Relaxed point defects in SiMgP2 (I-42d)

Each is one defect in a periodic cell, named by the atoms that it adds and removes. Nearby atoms may have rearranged, and its site needn't be the most stable one. Unless it was free, the lattice is the bulk crystal's, which may come from another functional.

B in place of one Si atom (BMg12P24Si11, charge -1), loosely relaxed in r2SCAN:
48
Lattice="-8.5833 2.8611 -5.096 -2.8611 8.5833 5.096 2.8611 8.5833 -5.096" pbc="T T T"
Si -5.729 8.66 -7.721
P -7.155 7.462 -6.41
P -4.293 9.79 -6.383
P -7.167 13.115 -6.383
Mg -5.802 5.706 -5.1
Si -2.871 8.592 -5.108
Mg -5.756 11.435 -5.084
P -7.515 4.179 -3.97
P 1.796 7.286 -3.956
P -4.067 7.143 -3.849
P -7.448 10.019 -3.773
P -1.672 10.012 -3.826
P -4.059 12.872 -3.825
P -7.388 15.742 -3.825
Mg -5.772 2.885 -2.641
Si -8.587 5.652 -2.629
Si -2.87 5.72 -2.566
Mg -5.736 8.575 -2.55
Mg 0.05 8.562 -2.62
Si -2.861 11.444 -2.557
Si -8.658 11.437 -2.471
Mg -5.726 14.313 -2.531
P -4.304 4.521 -1.303
P -7.172 6.868 -1.311
P -1.435 6.928 -1.299
P -4.296 10.265 -1.277
P -7.16 12.63 -1.25
P -1.439 12.631 -1.267
P -4.283 15.986 -1.262
P -1.301 1.063 -1.146
P -10.137 10.373 -1.131
Mg -2.828 2.806 -0.054
Si -5.727 5.714 -0.013
Si -0.019 5.734 -0.005
Mg -8.599 8.622 -0.041
Mg -2.857 8.593 0.014
Si -5.72 11.445 0.019
Si -0.002 11.447 0.002
Mg -2.803 14.35 0.05
P -1.21 4.294 1.267
P -4.521 7.129 1.279
P -6.87 9.989 1.301
P -1.192 10.03 1.3
P -4.509 12.87 1.291
Mg -2.83 5.762 2.613
Si -5.646 8.58 2.605
Mg -2.882 11.407 2.627
B -2.862 8.585 5.09

B in place of one Si atom (BMg12P24Si11, charge +1), loosely relaxed in r2SCAN:
48
Lattice="-8.5833 2.8611 -5.096 -2.8611 8.5833 5.096 2.8611 8.5833 -5.096" pbc="T T T"
B -5.751 11.425 -9.895
Mg -2.905 11.419 -7.678
Si -5.738 14.202 -7.674
Si -5.711 8.668 -7.624
P -7.122 7.473 -6.316
P -4.285 9.803 -6.303
P -7.159 13.122 -6.319
Si -2.875 14.24 -5.157
Si -2.831 8.586 -5.1
Si -8.565 14.377 -5.122
Mg -5.793 5.71 -5.015
Mg -5.783 11.424 -4.997
Mg -0.083 11.543 -5.049
Mg -5.469 16.928 -4.925
P -7.495 4.166 -3.881
P -4.025 7.148 -3.847
P 1.747 7.267 -3.808
P -1.626 9.99 -3.81
P -4.057 12.874 -3.815
P -7.388 15.795 -3.81
P -7.532 10.027 -3.687
Si -2.85 5.721 -2.573
Mg -5.712 8.591 -2.588
Si -2.838 11.46 -2.567
Mg -0.029 14.279 -2.576
Si -2.755 17.028 -2.575
Mg 0.025 8.567 -2.493
Si -8.709 11.574 -2.529
Mg -5.747 14.292 -2.501
P -4.31 4.511 -1.36
P -7.11 6.828 -1.381
P -10.624 10.735 -1.401
P -1.451 6.904 -1.263
P -4.294 10.276 -1.318
P -1.442 12.669 -1.275
P -4.248 15.974 -1.265
P -7.211 12.629 -1.205
Si -0.031 5.744 0.024
Mg -2.858 8.625 -0.039
Si -5.699 11.442 -0.004
Mg -2.798 14.348 0.084
P -4.506 7.081 1.154
P -1.21 10.127 1.225
P -1.186 4.248 1.266
P -6.815 10.001 1.338
P -4.503 12.852 1.303
Mg -2.803 11.509 2.623
P -3.763 9.321 3.715

B in place of one Si atom (BMg12P24Si11, atomic moments summing to 0.5 μB), loosely relaxed in r2SCAN:
48
Lattice="-8.5833 2.8611 -5.096 -2.8611 8.5833 5.096 2.8611 8.5833 -5.096" pbc="T T T"
B -5.725 11.439 -10.101
Si -5.719 8.663 -7.683
Si -5.723 14.224 -7.693
P -7.141 7.469 -6.379
P -4.285 9.796 -6.356
P -7.162 13.107 -6.357
Mg -5.791 5.712 -5.074
Si -2.858 8.59 -5.095
Mg -5.754 11.431 -5.05
Si -8.582 14.308 -5.085
Si -2.864 14.288 -5.103
P -7.508 4.185 -3.943
P 1.791 7.272 -3.917
P -4.057 7.145 -3.839
P -1.649 10.001 -3.82
P -4.05 12.872 -3.813
P -7.388 15.756 -3.819
P -7.455 10.015 -3.744
Mg -5.764 2.884 -2.606
Si -2.864 5.726 -2.556
Mg 0.046 8.553 -2.58
Si -2.845 11.444 -2.557
Mg -5.725 8.573 -2.546
Si -8.655 11.463 -2.474
Mg -5.717 14.306 -2.523
Mg 0.017 14.3 -2.499
Si -2.791 17.136 -2.493
P -4.291 4.523 -1.292
P -7.16 6.862 -1.31
P -1.432 6.92 -1.279
P -4.291 10.269 -1.287
P -1.44 12.629 -1.251
P -1.245 1.025 -1.168
P -7.165 12.632 -1.233
P -4.275 15.977 -1.248
P -10.197 10.41 -1.15
Mg -2.824 2.817 -0.05
Si -0.015 5.735 0.012
Mg -8.581 8.584 -0.039
Mg -2.856 8.601 -0.002
Si -5.702 11.449 0.019
Mg -2.801 14.339 0.07
P -1.193 4.273 1.272
P -4.509 7.129 1.268
P -6.87 10.001 1.297
P -1.211 10.043 1.304
P -4.506 12.869 1.31
Mg -2.864 11.444 2.641
